Relaxed structures from a DFT study of these cases:
- Cu on In's site with added H near the interface of amorphous Al2O3 on bixbyite In2O3(001)
- Cu on In's site near the interface of amorphous Al2O3 on bixbyite In2O3(001)

They can include metastable forms and reference structures, such as a clean host or a free molecule. Learned potentials proposed many of the starting structures, and made any amorphous part.

A periodic cell (Al44CuHIn47O138, charge +1), relaxed in r2SCAN:
231
Lattice="10.1571 0 0 0 10.1571 0 0 0 26.5713" pbc="T T T"
O 6.499 4.038 0.127
O 1.979 4.531 0.276
O 3.893 9.489 0.352
In 2.694 7.785 0.94
In 7.894 2.71 1.113
In 0.099 4.98 1.076
In 7.614 7.772 1.132
In 0.228 9.846 1.057
In 5.309 0.592 1.243
In 2.722 2.8 1.232
In 5.365 5.449 1.257
O 9.338 1.26 2.105
O 1.212 6.452 2.146
O 6.328 9.117 2.134
O 4.216 4.054 2.236
O 4.02 6.812 2.335
O 1.735 9.189 2.414
O 8.759 4.152 2.489
O 6.809 6.359 2.526
O 9.087 8.677 2.469
O 3.683 1.359 2.551
O 6.525 1.762 2.628
O 1.395 3.648 2.687
In 7.849 0.147 3.318
In 2.671 5.266 3.31
In 0.499 7.787 3.644
In 9.995 2.699 3.68
In 5.532 7.785 3.658
In 4.94 2.701 3.759
In 2.679 0.179 3.986
In 7.816 5.254 4.058
O 1.37 1.737 4.848
O 6.465 3.707 4.835
O 9.13 6.838 4.813
O 4.025 8.755 4.756
O 8.761 1.301 4.888
O 3.676 4.167 4.918
O 1.749 6.377 4.891
O 6.808 9.228 4.853
O 6.343 6.472 5.239
O 1.266 9.139 5.217
O 4.12 1.366 5.285
O 9.236 4.061 5.28
In 0.177 0.538 6.223
In 2.716 2.734 6.228
In 7.797 2.727 6.234
In 5.241 4.93 6.229
In 0.183 5.615 6.229
In 2.693 7.806 6.205
In 7.775 7.825 6.192
In 5.252 9.998 6.202
O 6.361 1.392 7.201
O 4.122 6.47 7.187
O 9.196 9.184 7.176
O 1.307 4.083 7.254
O 3.663 9.234 7.538
O 1.739 1.317 7.596
O 6.815 4.161 7.564
O 8.755 6.427 7.563
O 6.438 8.785 7.627
O 9.127 1.794 7.7
O 4.048 3.689 7.702
O 1.36 6.844 7.666
In 7.77 0.201 8.422
In 2.721 5.272 8.427
In 4.893 7.826 8.733
In 9.965 7.856 8.729
In 0.54 2.722 8.777
In 5.611 2.733 8.79
In 2.707 0.188 9.098
In 7.747 5.329 9.063
O 9.313 3.984 9.839
O 6.431 6.859 9.847
O 4.045 1.754 9.935
O 3.688 6.384 9.936
O 1.341 8.805 9.864
O 8.718 9.206 9.947
O 6.872 1.359 9.972
O 1.72 4.168 10.103
O 6.447 4.091 10.319
O 4.11 9.172 10.307
O 1.253 1.386 10.379
O 9.185 6.496 10.37
Cu 0.275 5.213 10.703
In 2.694 7.813 11.239
In 5.223 0.558 11.329
In 7.847 2.785 11.347
In 5.255 5.6 11.283
In 7.707 7.809 11.326
In 0.125 9.972 11.326
In 2.688 2.649 11.371
O 1.218 6.272 11.984
O 4.11 4.031 12.164
O 6.264 9.137 12.242
O 9.165 1.324 12.377
H 0.644 4.007 12.472
O 6.413 1.834 12.643
O 6.779 6.349 12.608
O 8.817 4.034 12.724
O 4.007 6.879 12.664
O 9.103 8.734 12.661
O 1.678 9.085 12.658
O 3.586 1.294 12.861
O 1.365 3.543 12.94
In 2.712 5.308 13.336
In 7.65 0.107 13.446
In 0.399 7.62 13.771
In 4.901 2.725 13.882
In 5.495 7.714 13.958
In 9.847 2.627 14.051
In 7.868 5.265 14.136
In 2.523 0.009 14.291
O 3.777 4.292 14.788
O 8.88 6.948 14.852
O 6.959 8.93 14.894
O 1.828 6.389 14.976
O 4.119 8.984 15.017
O 1.024 1.367 15.102
O 6.666 3.528 15.097
O 8.63 1.091 15.223
O 5.758 1.19 15.196
O 6.087 6.102 15.246
O 9.26 4.11 15.419
O 1.05 8.901 15.427
Al 7.19 1.96 15.811
Al 7.986 8.031 15.952
Al 4.744 0.087 16.1
Al 10.118 0.119 16.122
O 3.311 1.126 16.251
Al 6.039 4.718 16.277
Al 3.094 4.757 16.337
O 1.574 3.832 16.386
Al 1.607 7.306 16.56
Al 1.88 2.039 16.731
Al 0.031 4.747 16.741
O 9.11 9.02 16.943
O 4.629 4.002 17.109
O 0.093 6.478 17.189
O 7.445 4.843 17.415
O 7.042 7.553 17.351
O 2.837 6.108 17.466
O 0.605 1.043 17.551
O 7.269 2.027 17.566
O 5.555 9.858 17.59
O 1.461 8.467 17.978
O 9.752 3.901 18.327
O 2.441 2.76 18.444
Al 7.988 3.431 18.426
Al 7.595 6.293 18.413
Al 9.873 8.096 18.371
Al 4.17 3.144 18.583
Al 5.847 8.252 18.575
Al 6.5 0.771 18.727
O 4.124 7.916 18.915
Al 0.754 0.67 19.292
Al 3.299 6.177 19.326
Al 2.604 8.69 19.3
O 5.001 1.766 19.382
Al 1.083 3.558 19.353
O 6.223 6.579 19.419
O 8.909 6.92 19.453
O 4.272 4.554 19.624
O 6.811 9.368 19.602
O 9.746 9.496 19.618
O 2.466 0.236 19.744
O 6.919 3.881 19.727
O 7.715 1.417 20.035
O 0.312 2.163 20.179
O 1.865 4.898 20.173
O 2.099 7.312 20.261
Al 5.948 5.306 20.605
Al 8.236 9.807 20.663
Al 3.94 0.988 20.781
Al 6.502 2.546 20.927
O 4.29 6.236 21.217
Al 8.575 6.765 21.26
Al 3.713 4.246 21.414
O 3.109 2.475 21.487
Al 9.278 2.25 21.576
Al 1.669 6.164 21.614
O 5.546 1.211 21.74
O 7.321 5.654 21.742
O 5.455 3.93 21.785
O 7.905 8.352 21.802
O 3.755 9.486 21.771
O 9.182 0.518 22.017
O 10.066 6.107 21.998
O 7.772 2.931 22.109
Al 4.005 7.703 22.188
O 0.16 3.379 22.501
O 2.48 4.676 22.64
Al 1.844 2.856 22.804
O 2.406 7.353 22.844
O 1.513 0.97 22.941
Al 6.962 4.231 23.088
Al 2.953 10.143 23.204
Al 6.959 8.29 23.349
Al 0.025 0.075 23.4
Al 9.982 4.949 23.402
Al 5.748 1.184 23.484
O 5.234 7.73 23.487
O 0.129 8.572 23.956
O 6.918 10.019 23.986
O 4.123 0.923 24.123
O 6.186 2.728 24.167
O 8.458 4.667 24.173
O 6.146 5.384 24.176
O 7.968 7.374 24.444
Al 1.772 7.704 24.529
O 1.678 3.168 24.59
O 0.875 5.88 24.563
O 2.514 9.35 24.662
O 9.515 1.064 24.778
Al 4.852 6.364 24.884
Al 2.344 4.883 25.163
O 4.122 4.592 25.291
Al 7.513 5.791 25.265
Al 7.947 0.362 25.373
O 3.153 6.817 25.445
Al 9.469 7.776 25.396
Al 0.49 2.265 25.566
Al 5.29 3.286 25.57
Al 3.248 0.482 25.748
O 6.038 6.745 26.29
O 0.895 8.082 26.333
O 8.633 9.157 26.307
O 4.244 2.023 26.434
O 1.615 1.185 26.525
O 6.974 1.182 26.526
O 9.617 3.236 26.564
O 8.811 6.345 26.55

A periodic cell (Al44CuHIn47O138, charge +2, net moment 1 μB), relaxed in r2SCAN:
231
Lattice="10.1571 0 0 0 10.1571 0 0 0 26.5713" pbc="T T T"
O 6.704 4.12 0.062
O 2.124 4.544 0.158
O 3.904 9.351 0.324
In 0.193 4.954 0.998
In 2.637 7.729 0.972
In 0.221 9.798 1.07
In 7.963 2.716 1.169
In 2.762 2.774 1.177
In 5.312 5.408 1.168
In 7.631 7.72 1.175
In 5.272 0.504 1.292
O 9.336 1.231 2.093
O 1.219 6.413 2.128
O 6.343 9.083 2.141
O 4.267 3.984 2.199
O 4.008 6.755 2.309
O 1.73 9.142 2.419
O 3.68 1.312 2.548
O 8.829 4.157 2.487
O 6.773 6.293 2.498
O 9.098 8.643 2.478
O 6.54 1.725 2.595
O 1.421 3.625 2.599
In 7.861 0.122 3.343
In 2.696 5.221 3.306
In 10.034 2.696 3.679
In 0.51 7.747 3.664
In 5.533 7.728 3.659
In 4.96 2.663 3.757
In 2.685 0.146 3.995
In 7.827 5.225 4.043
O 4.033 8.716 4.741
O 1.388 1.724 4.828
O 6.486 3.671 4.823
O 9.137 6.808 4.815
O 6.816 9.189 4.848
O 8.786 1.286 4.879
O 3.697 4.135 4.891
O 1.763 6.348 4.873
O 6.364 6.437 5.227
O 1.278 9.117 5.217
O 4.133 1.333 5.273
O 9.253 4.039 5.272
In 0.192 0.521 6.227
In 2.733 2.71 6.221
In 7.815 2.708 6.24
In 5.264 4.902 6.225
In 0.196 5.59 6.236
In 2.709 7.782 6.21
In 7.788 7.792 6.2
In 5.263 9.968 6.202
O 6.372 1.368 7.186
O 1.327 4.063 7.234
O 4.147 6.45 7.178
O 9.21 9.159 7.172
O 3.679 9.214 7.535
O 1.755 1.298 7.578
O 6.836 4.141 7.569
O 8.776 6.403 7.583
O 6.451 8.751 7.622
O 9.142 1.777 7.704
O 4.069 3.669 7.67
O 1.375 6.824 7.659
In 7.78 0.169 8.407
In 2.754 5.259 8.418
In 4.911 7.808 8.748
In 9.986 7.838 8.741
In 0.563 2.715 8.772
In 5.599 2.709 8.785
In 2.722 0.186 9.1
In 7.766 5.306 9.085
O 6.846 1.307 9.94
O 9.339 3.95 9.901
O 3.718 6.377 9.938
O 6.458 6.845 9.877
O 1.356 8.794 9.863
O 8.731 9.188 9.948
O 4.025 1.766 9.953
O 1.768 4.171 10.046
O 6.466 4.07 10.318
O 4.122 9.166 10.305
O 1.254 1.371 10.354
O 9.207 6.46 10.414
Cu 0.348 5.212 10.695
In 2.716 7.812 11.246
In 5.191 0.564 11.346
In 7.839 2.699 11.256
In 5.273 5.597 11.317
In 0.137 9.982 11.317
In 2.625 2.667 11.421
In 7.715 7.823 11.35
O 1.222 6.322 11.976
O 4.143 4.022 12.159
O 6.271 9.159 12.246
H 9.318 4.597 12.323
O 9.196 1.399 12.358
O 6.437 1.856 12.619
O 6.791 6.375 12.66
O 3.989 6.863 12.69
O 9.114 8.778 12.674
O 1.691 9.109 12.658
O 8.623 4.082 12.755
O 3.617 1.292 12.867
O 1.382 3.579 12.88
In 2.645 5.242 13.318
In 7.664 0.163 13.441
In 4.911 2.783 13.842
In 0.429 7.662 13.783
In 10.022 2.719 13.998
In 5.455 7.767 13.96
In 2.52 0.057 14.282
In 7.813 5.371 14.286
O 3.853 4.384 14.8
O 8.903 7.024 14.894
O 6.942 8.989 14.874
O 1.864 6.389 15.037
O 4.119 9.08 15.035
O 1.071 1.411 15.142
O 6.68 3.612 15.083
O 8.669 1.167 15.189
O 5.783 1.289 15.167
O 6.053 6.193 15.317
O 9.323 4.183 15.381
O 1.059 8.944 15.425
Al 7.235 2.04 15.782
Al 7.974 8.127 15.943
Al 4.747 0.216 16.076
Al 10.127 0.189 16.123
O 3.342 1.239 16.348
Al 5.954 4.744 16.268
Al 3.087 4.905 16.297
O 1.608 3.916 16.433
Al 1.638 7.38 16.578
Al 1.882 2.116 16.788
Al 0.052 4.802 16.766
O 9.095 9.096 16.932
O 4.581 4.07 17.152
O 0.135 6.531 17.239
O 7.033 7.647 17.348
O 7.426 4.883 17.37
O 7.297 2.109 17.545
O 2.99 6.274 17.453
O 5.631 9.989 17.517
O 0.571 1.119 17.57
O 1.399 8.57 17.956
Al 9.813 8.123 18.338
Al 7.986 3.507 18.426
O 9.758 3.983 18.383
Al 7.437 6.317 18.377
O 2.37 2.825 18.534
Al 5.846 8.434 18.466
Al 4.099 3.205 18.604
Al 6.507 0.871 18.703
O 4.147 8.206 18.896
Al 3.752 6.416 19.242
O 5.912 6.503 19.215
Al 0.694 0.714 19.303
Al 2.541 8.755 19.253
O 4.972 1.826 19.381
O 8.739 6.95 19.432
Al 1.046 3.587 19.49
O 6.793 9.428 19.579
O 9.707 9.508 19.634
O 6.872 3.951 19.705
O 4.146 4.595 19.683
O 2.396 0.271 19.769
O 7.676 1.47 20.016
O 2.156 7.229 20.061
O 0.238 2.18 20.235
Al 5.852 5.303 20.597
O 1.774 4.71 20.653
Al 8.195 9.873 20.653
Al 3.901 1 20.765
Al 6.466 2.579 20.9
O 4.345 6.356 21.178
Al 8.454 6.812 21.236
Al 1.499 6.319 21.42
O 3.058 2.421 21.524
Al 3.576 4.222 21.479
O 5.53 1.21 21.717
Al 9.277 2.299 21.664
O 7.169 5.753 21.741
O 5.392 3.935 21.769
O 7.861 8.411 21.793
O 3.706 9.488 21.758
O 9.948 6.152 21.951
O 9.108 0.559 22.05
O 7.753 3.026 22.064
Al 3.961 7.734 22.175
O 0.183 3.383 22.633
O 2.311 7.306 22.713
Al 1.881 2.79 22.927
O 1.454 0.915 22.971
Al 6.824 4.23 23.074
O 2.807 4.451 23.079
Al 2.906 10.122 23.194
Al 6.967 8.334 23.344
Al 10.115 0.046 23.406
Al 9.877 4.976 23.383
Al 5.698 1.164 23.453
O 5.221 7.825 23.473
O 0.061 8.533 23.947
O 6.89 10.034 24.005
O 4.091 0.87 24.128
O 6.172 2.706 24.124
O 8.314 4.708 24.122
O 5.913 5.339 24.252
O 0.852 5.809 24.494
O 7.867 7.332 24.458
Al 1.714 7.591 24.466
O 2.531 9.219 24.612
O 1.742 2.983 24.703
O 9.48 1.03 24.805
Al 2.471 4.77 24.94
Al 4.911 6.671 24.861
O 3.181 6.653 25.235
Al 7.898 0.393 25.394
Al 7.428 5.696 25.364
Al 9.394 7.759 25.393
Al 0.501 2.161 25.603
O 4.296 4.376 25.599
Al 3.236 0.361 25.742
Al 5.538 3.009 25.729
O 6.022 6.806 26.303
O 0.881 7.999 26.293
O 8.574 9.168 26.324
O 6.877 1.362 26.427
O 4.275 1.875 26.473
O 8.797 6.322 26.54
O 1.613 1.053 26.55
O 9.674 3.21 26.565

A periodic cell (Al44CuHIn47O138, charge +2, net moment 1 μB), relaxed in r2SCAN:
231
Lattice="10.1571 0 0 0 10.1571 0 0 0 26.5713" pbc="T T T"
O 6.702 4.114 0.058
O 2.124 4.532 0.16
O 3.909 9.338 0.31
In 0.188 4.937 0.998
In 2.644 7.707 0.959
In 0.225 9.78 1.066
In 7.962 2.7 1.163
In 2.76 2.754 1.175
In 5.314 5.395 1.169
In 7.632 7.703 1.178
In 5.276 0.485 1.281
O 9.332 1.207 2.075
O 1.22 6.394 2.116
O 6.34 9.061 2.142
O 4.271 3.96 2.185
O 4.011 6.736 2.306
O 1.734 9.113 2.406
O 3.683 1.286 2.536
O 8.828 4.137 2.483
O 6.777 6.272 2.507
O 9.101 8.615 2.48
O 6.544 1.702 2.584
O 1.418 3.604 2.595
In 7.856 0.092 3.334
In 2.7 5.197 3.294
In 4.966 2.636 3.742
In 10.034 2.663 3.671
In 0.508 7.711 3.659
In 5.543 7.697 3.668
In 2.696 0.104 3.979
In 7.82 5.188 4.05
O 4.037 8.675 4.745
O 1.388 1.666 4.798
O 6.484 3.634 4.825
O 9.137 6.771 4.843
O 8.785 1.247 4.853
O 3.708 4.105 4.864
O 1.763 6.314 4.859
O 6.827 9.146 4.854
O 6.367 6.4 5.247
O 1.287 9.065 5.2
O 4.148 1.291 5.252
O 9.238 4.003 5.261
In 0.183 0.444 6.192
In 2.742 2.668 6.176
In 7.819 2.662 6.233
In 5.254 4.861 6.23
In 0.197 5.548 6.225
In 2.711 7.731 6.208
In 7.791 7.747 6.228
In 5.268 9.928 6.199
O 1.326 4.004 7.128
O 6.382 1.322 7.184
O 4.131 6.396 7.2
O 9.228 9.076 7.189
O 1.784 1.214 7.526
O 3.68 9.169 7.534
O 9.166 1.672 7.631
O 4.063 3.621 7.64
O 6.836 4.102 7.57
O 1.37 6.776 7.646
O 6.448 8.712 7.63
O 8.786 6.346 7.671
In 7.793 0.12 8.409
In 2.707 5.194 8.44
In 0.606 2.627 8.662
In 4.889 7.77 8.741
In 5.595 2.671 8.756
In 10.011 7.75 8.783
In 2.723 0.156 9.09
In 7.722 5.265 9.121
O 9.101 3.603 9.701
O 6.841 1.27 9.942
O 4.025 1.753 9.934
O 1.681 4.051 9.884
O 6.45 6.836 9.876
O 1.349 8.761 9.877
O 8.746 9.112 9.949
O 3.663 6.377 9.962
H 9.772 4.155 10.143
O 1.255 1.34 10.347
O 6.372 4.057 10.323
O 4.121 9.161 10.302
O 9.208 6.253 10.665
In 5.178 0.564 11.325
In 7.777 2.707 11.275
In 2.607 2.773 11.287
In 5.241 5.617 11.295
In 2.707 7.853 11.266
In 0.124 9.998 11.31
In 7.729 7.789 11.357
Cu 0 5.204 11.926
O 4.055 4.086 12.17
O 6.269 9.169 12.242
O 1.238 6.515 12.282
O 9.172 1.422 12.371
O 6.382 1.859 12.626
O 8.729 4.181 12.555
O 6.748 6.385 12.655
O 4.014 6.933 12.684
O 9.091 8.824 12.679
O 1.688 9.2 12.661
O 3.515 1.414 12.832
O 1.154 3.963 12.771
In 7.647 0.177 13.436
In 2.736 5.372 13.4
In 4.869 2.795 13.841
In 0.404 7.8 13.844
In 9.933 2.769 13.948
In 5.47 7.809 13.963
In 7.826 5.368 14.188
In 2.512 0.141 14.28
O 3.808 4.335 14.824
O 8.898 7.036 14.883
O 6.945 9.018 14.889
O 4.112 9.126 15.001
O 1.032 1.509 15.092
O 6.683 3.634 15.057
O 8.641 1.198 15.189
O 5.749 1.317 15.175
O 2.064 6.384 15.223
O 9.317 4.241 15.335
O 6.058 6.208 15.289
O 1.073 9.012 15.445
Al 7.203 2.061 15.78
Al 7.968 8.132 15.947
Al 4.722 0.235 16.078
Al 10.101 0.245 16.11
O 3.296 1.253 16.3
Al 5.975 4.774 16.257
Al 3.048 5.004 16.3
O 1.583 3.965 16.442
Al 1.681 7.385 16.682
Al 1.868 2.178 16.769
Al 0.023 4.837 16.756
O 9.093 9.123 16.92
O 4.591 4.129 17.149
O 0.129 6.567 17.238
O 7.438 4.908 17.368
O 7.026 7.664 17.354
O 0.569 1.159 17.547
O 7.277 2.135 17.54
O 5.6 10.005 17.522
O 2.982 6.277 17.587
O 1.4 8.602 17.996
Al 9.801 8.164 18.342
Al 7.979 3.523 18.431
O 9.748 4.007 18.372
Al 7.437 6.337 18.388
O 2.376 2.857 18.52
Al 5.836 8.448 18.482
Al 4.105 3.255 18.595
Al 6.49 0.894 18.7
O 4.144 8.236 18.945
O 5.923 6.535 19.237
Al 0.693 0.749 19.285
Al 3.741 6.439 19.299
Al 2.539 8.785 19.306
O 4.966 1.859 19.374
O 8.743 6.979 19.436
Al 1.048 3.621 19.476
O 6.791 9.455 19.573
O 9.697 9.55 19.621
O 6.872 3.979 19.707
O 4.159 4.612 19.707
O 2.39 0.314 19.772
O 7.671 1.5 20.003
O 2.145 7.272 20.116
O 0.235 2.212 20.22
O 1.775 4.735 20.649
Al 5.855 5.322 20.607
Al 8.189 9.9 20.649
Al 3.898 1.028 20.761
Al 6.465 2.601 20.899
O 4.344 6.373 21.194
Al 8.455 6.83 21.241
Al 1.495 6.329 21.449
O 3.057 2.44 21.53
Al 3.58 4.233 21.489
O 5.529 1.224 21.709
Al 9.279 2.319 21.656
O 7.17 5.773 21.75
O 5.396 3.95 21.78
O 7.858 8.431 21.789
O 3.693 9.5 21.753
O 9.106 0.579 22.041
O 9.941 6.163 21.964
O 7.753 3.041 22.061
Al 3.953 7.751 22.188
O 0.182 3.397 22.631
O 2.315 7.309 22.742
Al 1.876 2.801 22.926
O 1.446 0.926 22.963
Al 6.821 4.236 23.081
O 2.799 4.466 23.082
Al 2.897 10.136 23.191
Al 6.964 8.338 23.341
Al 10.108 0.053 23.399
Al 5.698 1.169 23.447
Al 9.871 4.983 23.391
O 5.215 7.837 23.482
O 0.053 8.54 23.944
O 6.891 10.039 23.998
O 4.091 0.873 24.121
O 6.169 2.71 24.121
O 8.308 4.709 24.128
O 5.906 5.346 24.255
O 0.849 5.812 24.503
O 7.862 7.332 24.454
Al 1.71 7.601 24.482
O 2.523 9.232 24.608
O 1.738 2.983 24.7
O 9.478 1.028 24.802
Al 2.467 4.769 24.947
Al 4.909 6.679 24.87
O 3.179 6.665 25.263
Al 7.897 0.387 25.393
Al 7.422 5.695 25.367
Al 9.387 7.758 25.389
Al 0.502 2.154 25.602
O 4.29 4.375 25.598
Al 3.239 0.359 25.739
Al 5.532 3.006 25.727
O 6.024 6.801 26.309
O 0.877 7.997 26.286
O 8.569 9.162 26.325
O 6.873 1.355 26.42
O 1.615 1.048 26.547
O 4.275 1.866 26.466
O 8.795 6.318 26.536
O 9.669 3.203 26.558

A periodic cell (Al44CuHIn47O138, charge +3), relaxed in r2SCAN:
231
Lattice="10.1571 0 0 0 10.1571 0 0 0 26.5713" pbc="T T T"
O 6.746 4.163 0.037
O 8.813 6.342 0.011
O 2.221 4.534 0.099
O 3.944 9.354 0.29
In 0.286 4.944 0.993
In 2.65 7.744 0.983
In 0.256 9.822 1.072
In 8.023 2.739 1.19
In 2.8 2.789 1.169
In 5.373 5.436 1.239
In 7.703 7.76 1.238
In 5.273 0.513 1.308
O 9.37 1.256 2.081
O 1.265 6.43 2.119
O 6.368 9.104 2.14
O 4.31 3.993 2.186
O 4.047 6.779 2.317
O 1.768 9.161 2.411
O 3.702 1.33 2.54
O 8.874 4.184 2.486
O 6.824 6.324 2.51
O 9.147 8.687 2.5
O 6.567 1.746 2.568
O 1.455 3.654 2.574
In 2.733 5.24 3.323
In 7.889 0.157 3.36
In 10.076 2.726 3.694
In 0.55 7.764 3.679
In 5.563 7.758 3.687
In 4.993 2.676 3.767
In 2.712 0.166 4.007
In 7.869 5.239 4.064
O 4.054 8.737 4.746
O 1.421 1.745 4.824
O 6.521 3.687 4.815
O 9.167 6.829 4.813
O 6.842 9.211 4.848
O 8.821 1.316 4.873
O 3.731 4.146 4.882
O 1.791 6.366 4.872
O 6.394 6.452 5.226
O 1.305 9.138 5.215
O 4.162 1.349 5.266
O 9.288 4.057 5.275
In 0.217 0.538 6.237
In 2.761 2.724 6.233
In 5.292 4.919 6.235
In 2.733 7.799 6.225
In 7.816 7.809 6.211
In 5.285 9.986 6.219
In 7.842 2.725 6.252
In 0.222 5.608 6.252
O 6.398 1.385 7.184
O 1.353 4.075 7.233
O 4.169 6.463 7.178
O 9.234 9.173 7.171
O 3.7 9.231 7.538
O 1.779 1.31 7.575
O 6.859 4.155 7.566
O 8.796 6.413 7.582
O 6.471 8.764 7.621
O 9.167 1.788 7.7
O 4.095 3.684 7.666
O 1.397 6.84 7.659
In 7.802 0.18 8.413
In 2.775 5.269 8.427
In 0.584 2.727 8.778
In 5.615 2.717 8.793
In 4.93 7.82 8.757
In 10.003 7.847 8.751
In 2.733 0.194 9.108
In 7.784 5.316 9.091
O 6.86 1.313 9.938
O 4.037 1.772 9.949
O 9.356 3.961 9.899
O 3.732 6.387 9.94
O 6.473 6.849 9.873
O 1.37 8.8 9.869
O 8.745 9.193 9.948
O 1.782 4.179 10.05
O 6.481 4.075 10.314
O 4.132 9.171 10.306
O 1.263 1.374 10.351
O 9.222 6.469 10.416
Cu 0.359 5.218 10.703
In 5.2 0.567 11.349
In 7.848 2.701 11.263
In 5.284 5.596 11.317
In 2.726 7.817 11.252
In 0.144 9.987 11.324
In 2.632 2.665 11.424
In 7.723 7.826 11.353
O 1.226 6.327 11.996
O 4.152 4.019 12.153
O 6.275 9.159 12.245
H 9.342 4.59 12.334
O 9.203 1.399 12.361
O 6.442 1.854 12.619
O 6.798 6.374 12.653
O 3.993 6.861 12.689
O 9.117 8.781 12.676
O 1.691 9.102 12.666
O 8.634 4.082 12.755
O 3.618 1.285 12.863
O 1.387 3.577 12.883
In 2.659 5.235 13.309
In 7.666 0.16 13.446
In 4.909 2.773 13.842
In 0.424 7.657 13.781
In 10.026 2.711 14.001
In 5.458 7.77 13.954
In 2.522 0.05 14.284
In 7.809 5.363 14.282
O 3.865 4.383 14.797
O 8.909 7.011 14.896
O 6.944 8.981 14.875
O 4.117 9.073 15.033
O 1.066 1.386 15.14
O 6.667 3.607 15.072
O 1.911 6.332 15.102
O 8.666 1.16 15.193
O 5.782 1.276 15.168
O 6.057 6.2 15.307
O 9.307 4.169 15.382
O 1.061 8.909 15.436
Al 7.23 2.039 15.776
Al 7.962 8.107 15.946
Al 4.743 0.207 16.075
Al 10.116 0.17 16.123
Al 5.911 4.741 16.237
O 3.339 1.234 16.348
Al 3.032 4.949 16.257
O 1.59 3.901 16.436
Al 1.621 7.376 16.6
Al 1.875 2.105 16.782
Al 0.035 4.793 16.762
O 9.084 9.079 16.937
O 4.549 4.088 17.142
O 0.113 6.521 17.251
O 7.387 4.877 17.356
O 7.013 7.641 17.357
O 7.277 2.099 17.541
O 2.957 6.266 17.49
O 5.602 9.971 17.53
O 0.561 1.104 17.567
O 1.376 8.558 17.984
Al 9.789 8.102 18.346
Al 7.955 3.51 18.406
O 9.728 3.967 18.372
Al 7.407 6.301 18.375
O 2.355 2.801 18.535
Al 5.819 8.416 18.481
Al 4.078 3.205 18.576
Al 6.499 0.852 18.69
O 4.122 8.187 18.93
Al 3.699 6.397 19.241
O 5.904 6.507 19.246
Al 0.677 0.695 19.295
Al 2.514 8.738 19.283
O 4.97 1.841 19.385
O 8.707 6.92 19.446
Al 1.016 3.569 19.461
O 6.771 9.416 19.587
O 9.687 9.492 19.642
O 6.854 3.958 19.702
O 4.123 4.584 19.676
O 2.38 0.262 19.782
O 7.668 1.456 20.009
O 2.127 7.221 20.11
O 0.227 2.162 20.236
O 1.729 4.692 20.628
Al 5.814 5.288 20.593
Al 8.175 9.851 20.649
Al 3.875 0.998 20.749
Al 6.426 2.557 20.853
O 4.299 6.312 21.202
Al 8.402 6.776 21.238
O 3.034 2.417 21.531
Al 3.534 4.226 21.452
Al 1.46 6.278 21.451
Al 9.231 2.278 21.626
O 5.509 1.184 21.698
O 5.351 3.904 21.764
O 7.093 5.743 21.805
O 7.841 8.384 21.802
O 3.688 9.467 21.769
O 7.72 3.023 22.018
O 9.892 6.119 21.971
O 9.068 0.547 22.056
Al 3.913 7.711 22.166
O 0.102 3.363 22.659
O 2.271 7.293 22.745
Al 1.821 2.791 22.885
O 1.43 0.908 22.965
Al 6.768 4.159 23.03
O 2.701 4.495 23.023
Al 2.891 10.129 23.187
Al 6.965 8.311 23.349
Al 10.092 0.047 23.397
Al 5.696 1.13 23.422
Al 9.775 4.959 23.395
O 5.215 7.786 23.47
O 0.023 8.536 23.958
O 6.878 10.007 24.02
O 4.096 0.861 24.123
O 6.24 2.653 24.09
O 8.158 4.731 24.131
O 5.474 5.161 24.306
O 0.767 5.789 24.515
O 7.824 7.296 24.493
Al 1.673 7.615 24.478
O 2.525 9.223 24.611
O 1.746 2.981 24.667
O 9.483 1.03 24.812
Al 2.389 4.779 24.87
Al 4.84 6.783 24.904
O 4.562 4.36 25.204
O 3.132 6.641 25.259
Al 7.898 0.405 25.386
Al 9.371 7.769 25.407
Al 7.46 5.685 25.493
Al 0.519 2.162 25.588
Al 3.251 0.372 25.726
Al 5.695 2.896 25.737
O 6.007 6.752 26.272
O 0.87 8.017 26.296
O 8.554 9.182 26.334
O 6.894 1.435 26.395
O 1.644 1.07 26.539
O 4.315 1.919 26.456
O 9.698 3.242 26.533
